Relaxed crystal structures

BiGaTe (R-3m), relaxed in r2SCAN+D4:
{"group": "R-3m", "cell": {"a": 4.18, "c": 40.256}, "sites": [["Ga", "6c", 0, 0, 0.0301], ["Bi", "6c", 0, 0, 0.1448], ["Te", "6c", 0, 0, 0.3933]]}

Y2Bi2Te3 (R-3m), relaxed in r2SCAN+D4:
{"group": "R-3m", "cell": {"a": 4.359, "c": 45.318}, "sites": [["Bi", "6c", 0, 0, 0.1482], ["Y", "6c", 0, 0, 0.2897], ["Te", "3a", 0, 0, 0], ["Te", "6c", 0, 0, 0.4124]]}

BiZnTe (R-3m), relaxed in r2SCAN+D4:
{"group": "R-3m", "cell": {"a": 4.312, "c": 35.749}, "sites": [["Zn", "6c", 0, 0, 0.3072], ["Bi", "6c", 0, 0, 0.1429], ["Te", "6c", 0, 0, 0.3852]]}

BiCdTe (R-3m), relaxed in r2SCAN+D4:
{"group": "R-3m", "cell": {"a": 4.573, "c": 34.064}, "sites": [["Cd", "6c", 0, 0, 0.3033], ["Bi", "6c", 0, 0, 0.1434], ["Te", "6c", 0, 0, 0.3925]]}

BiAlTe (R-3m), relaxed in r2SCAN+D4:
{"group": "R-3m", "cell": {"a": 4.179, "c": 41.295}, "sites": [["Al", "6c", 0, 0, 0.0308], ["Bi", "6c", 0, 0, 0.1454], ["Te", "6c", 0, 0, 0.3935]]}

AcBiTe (P4/nmm), relaxed in r2SCAN+D4:
{"group": "P4/nmm", "origin": 2, "cell": {"a": 4.583, "c": 10.015}, "sites": [["Bi", "2a", 0.75, 0.25, 0], ["Ac", "2c", 0.25, 0.25, 0.2859], ["Te", "2c", 0.25, 0.25, 0.6275]]}

BiAlTe (R-3m), relaxed in HSE06+D3:
{"group": "R-3m", "cell": {"a": 4.132, "c": 38.393}, "sites": [["Al", "6c", 0, 0, 0.0327], ["Bi", "6c", 0, 0, 0.144], ["Te", "6c", 0, 0, 0.3975]]}
